Relaxed structures: InP/In0.625Al0.375P on In0.625Al0.375As(001)

Each layer is strained to the substrate's lattice, and an alloy is one quasirandom cell.

A superlattice of the two layers (Al7In41P48), relaxed in r2SCAN:
96
Lattice="8.3835 0 0 0 8.3835 0 0 0 33.9755" pbc="T T T"
In 0.012 0 0.784
In 4.182 0 0.829
In 0.013 4.192 0.823
In 4.181 4.192 0.838
P 6.3 0 2.248
P 2.085 0 2.272
P 2.092 4.192 2.289
P 6.293 4.192 2.264
In 2.092 2.091 3.727
In 6.293 2.092 3.71
In 2.092 6.292 3.727
In 6.293 6.292 3.71
P 4.197 2.094 5.166
P 8.38 2.095 5.172
P 4.197 6.289 5.166
P 8.38 6.288 5.172
In 4.195 0 6.618
In 8.382 0 6.62
In 4.194 4.192 6.618
In 8.382 4.192 6.621
P 2.096 0 8.066
P 6.288 0 8.07
P 2.095 4.192 8.07
P 6.289 4.192 8.074
In 2.093 2.093 9.52
In 6.291 2.093 9.521
In 2.093 6.291 9.52
In 6.291 6.291 9.521
P 0 2.085 10.979
P 4.192 2.092 10.964
P 0 6.299 10.979
P 4.192 6.291 10.964
In 4.193 0 12.418
In 4.193 4.192 12.404
In 8.382 4.192 12.411
In 8.382 0 12.454
P 2.098 4.192 13.849
P 2.115 0 13.89
P 6.268 0 13.896
P 6.285 4.192 13.855
In 2.117 2.114 15.318
In 6.265 2.114 15.328
In 2.117 6.269 15.318
In 6.265 6.27 15.328
P 0.005 2.093 16.734
P 0.005 6.291 16.734
P 4.186 2.195 16.817
P 4.186 6.189 16.817
Al 4.183 4.192 18.139
In 0.009 0 18.179
In 4.182 0 18.168
In 0.009 4.192 18.166
P 2.218 4.192 19.502
P 6.167 4.192 19.465
P 2.099 0 19.634
P 6.284 0 19.598
In 2.139 2.136 21.026
In 6.246 2.137 20.977
In 2.139 6.248 21.026
In 6.246 6.247 20.977
P 8.361 2.21 22.398
P 8.361 6.173 22.398
P 4.218 2.097 22.523
P 4.218 6.286 22.523
Al 4.229 0 23.737
In 8.333 0 23.723
Al 4.227 4.192 23.724
Al 8.343 4.192 23.709
P 2.094 4.192 24.84
P 2.202 0 24.963
P 6.284 4.192 25.024
P 6.166 0 25.146
In 2.136 2.137 26.334
Al 6.252 2.133 26.337
In 2.136 6.247 26.334
Al 6.252 6.251 26.337
P 8.279 2.098 27.595
P 8.279 6.286 27.595
P 4.302 2.216 27.725
P 4.302 6.167 27.725
In 4.235 0 29.048
In 8.34 0 29.041
In 8.34 4.192 29.046
Al 4.235 4.192 29.08
P 2.094 0 30.432
P 2.193 4.192 30.35
P 6.189 4.192 30.45
P 6.29 0 30.533
In 2.117 2.117 31.859
In 6.271 2.118 31.93
In 2.117 6.266 31.859
In 6.271 6.265 31.93
P 0.021 2.115 33.322
P 0.021 6.268 33.322
P 4.174 2.099 33.365
P 4.174 6.284 33.365
